Relaxed structures: Im-3m Li(111) on Fm-3m CoSi2(111)

4 cells of Li(111) on 7 of CoSi2(111), with [01-1] along [2-31]; the film is strained by +1.1% and +1.1% in the plane and −0.3% along its normal. The learned potential PET-MAD placed the film on the substrate, for up to three pairs of terminations. DFT then relaxed up to 6 Å on each side of the interface, with the rest of the substrate held and the rest of the film rigid, and the same atoms of each slab alone.

The interface (Co28Li48Si56), relaxed in r2SCAN+rVV10:
132
Lattice="-1.8766 9.7513 0 -7.5065 -6.5009 0 0 0 35.84" pbc="T T F"
Si -7.512 -4.333 6.878
Si -5.635 -1.082 6.878
Si -1.882 -1.083 6.878
Si -7.512 2.168 6.878
Si -3.759 2.168 6.878
Si -5.635 5.418 6.878
Si -1.882 5.418 6.878
Co -5.634 -3.252 7.495
Co -7.511 -0.002 7.495
Co -3.757 -0.002 7.495
Co -0.004 -0.002 7.495
Co -5.634 3.248 7.495
Co -1.881 3.248 7.495
Co -3.757 6.499 7.495
Si -7.51 -2.167 8.272
Si -3.757 -2.167 8.272
Si -5.634 1.083 8.272
Si -1.881 1.083 8.272
Si -7.51 4.333 8.272
Si -3.757 4.333 8.272
Si -1.881 7.584 8.272
Si -5.633 -3.249 9.796
Si -7.509 0.002 9.796
Si -3.756 0.001 9.796
Si -0.003 0.001 9.796
Si -5.633 3.252 9.796
Si -1.879 3.252 9.796
Si -3.756 6.502 9.796
Co -7.513 -2.167 10.569
Co -3.76 -2.167 10.569
Co -5.637 1.084 10.569
Co -1.883 1.084 10.569
Co -7.513 4.334 10.569
Co -3.76 4.334 10.569
Co -1.883 7.585 10.569
Si -7.51 -4.333 11.336
Si -5.633 -1.083 11.336
Si -1.88 -1.083 11.336
Si -7.51 2.168 11.336
Si -3.757 2.168 11.336
Si -5.633 5.418 11.336
Si -1.88 5.418 11.336
Si -7.504 -2.153 12.864
Si -3.764 -2.163 12.863
Si -5.626 1.081 12.865
Si -1.876 1.089 12.864
Si -7.505 4.336 12.864
Si -3.755 4.339 12.864
Si -1.88 7.589 12.864
Co -7.5 -4.312 13.63
Co -5.631 -1.076 13.647
Co -1.892 -1.079 13.632
Co -7.499 2.163 13.636
Co -3.755 2.171 13.631
Co -5.631 5.427 13.633
Co -1.874 5.426 13.631
Si -0.005 0.015 14.33
Si -5.628 -3.233 14.415
Si -7.507 0.007 14.417
Si -3.762 0.012 14.414
Si -5.635 3.261 14.4
Si -1.875 3.261 14.395
Si -3.754 6.516 14.401
Si -7.49 -4.31 15.904
Si -5.629 -1.079 15.917
Si -1.896 -1.081 15.905
Si -7.49 2.151 15.909
Si -3.755 2.168 15.876
Si -5.628 5.428 15.878
Si -1.869 5.42 15.875
Co -7.503 -6.496 16.586
Co -5.623 3.263 16.729
Co -1.882 3.254 16.72
Co -3.744 6.497 16.73
Co -5.58 -3.234 16.756
Co -7.518 -0.042 16.756
Co -3.784 0.037 16.753
Si -1.841 1.046 17.309
Si -7.554 4.322 17.318
Si -3.748 4.332 17.277
Si -1.857 7.635 17.312
Si -7.477 -2.238 17.375
Si -3.704 -2.11 17.38
Si -5.7 1.093 17.378
Li -3.779 2.163 18.465
Li -5.608 5.443 18.472
Li -1.852 5.395 18.471
Li -5.629 -1.084 18.731
Li -0.015 0.023 18.996
Li -1.327 2.736 19.2
Li -6.347 3.038 19.217
Li -3.571 7.239 19.217
Li -6.109 -3.758 19.467
Li -3.071 -0.168 19.456
Li -7.704 0.68 19.466
Li -3.731 4.317 20.265
Li -3.732 -2.989 21.161
Li -8.177 -1.793 21.166
Li -4.914 1.481 21.167
Li -9.305 3.175 21.448
Li -2.031 2.029 21.876
Li -6.487 3.998 21.913
Li -2.613 6.848 21.904
Li -5.602 -1.109 22.1
Li -6.656 -3.868 22.866
Li -2.694 -0.663 22.86
Li -7.439 1.16 22.891
Li -3.704 4.277 23.094
Li -8.407 -1.673 24.139
Li -4.653 1.577 24.139
Li -9.345 3.203 24.139
Li -5.592 6.453 24.139
Li -5.59 -1.126 25.008
Li -1.837 2.125 25.008
Li -6.528 3.75 25.008
Li -2.775 7.001 25.008
Li -6.529 -3.831 26.133
Li -2.776 -0.581 26.133
Li -7.468 1.044 26.133
Li -3.714 4.295 26.133
Li -8.405 -1.667 27.169
Li -4.652 1.584 27.169
Li -9.343 3.209 27.169
Li -5.59 6.46 27.169
Li -5.593 -1.119 27.818
Li -1.84 2.131 27.818
Li -6.532 3.757 27.818
Li -2.778 7.007 27.818
Li -6.53 -3.825 29.129
Li -2.777 -0.575 29.129
Li -7.469 1.051 29.129
Li -3.715 4.301 29.129

The strained slab of Im-3m Li(111) alone (Li48), relaxed in r2SCAN+rVV10:
48
Lattice="-1.8766 9.7513 0 -7.5065 -6.5009 0 0 0 25.6" pbc="T T F"
Li -8.405 -1.661 7.262
Li -4.652 1.589 7.262
Li -9.344 3.214 7.262
Li -5.59 6.465 7.262
Li -5.592 -1.121 8.468
Li -1.838 2.129 8.468
Li -6.53 3.754 8.468
Li -2.777 7.005 8.468
Li -6.531 -3.832 9.159
Li -2.778 -0.582 9.159
Li -7.469 1.044 9.159
Li -3.716 4.294 9.159
Li -8.408 -1.664 10.266
Li -4.655 1.586 10.266
Li -9.346 3.212 10.266
Li -5.593 6.462 10.266
Li -5.595 -1.125 11.325
Li -1.841 2.126 11.325
Li -6.533 3.751 11.325
Li -2.78 7.001 11.325
Li -6.533 -3.831 12.239
Li -2.78 -0.581 12.239
Li -7.472 1.044 12.239
Li -3.718 4.295 12.239
Li -8.412 -1.666 13.315
Li -4.658 1.584 13.315
Li -9.35 3.21 13.315
Li -5.597 6.46 13.315
Li -5.595 -1.118 14.183
Li -1.842 2.132 14.183
Li -6.533 3.757 14.183
Li -2.78 7.008 14.183
Li -6.534 -3.824 15.308
Li -2.781 -0.574 15.308
Li -7.473 1.051 15.308
Li -3.719 4.302 15.308
Li -8.41 -1.659 16.344
Li -4.657 1.591 16.344
Li -9.348 3.216 16.344
Li -5.595 6.467 16.344
Li -5.598 -1.112 16.994
Li -1.845 2.139 16.994
Li -6.537 3.764 16.994
Li -2.783 7.014 16.994
Li -6.535 -3.818 18.305
Li -2.782 -0.567 18.305
Li -7.474 1.058 18.305
Li -3.72 4.308 18.305
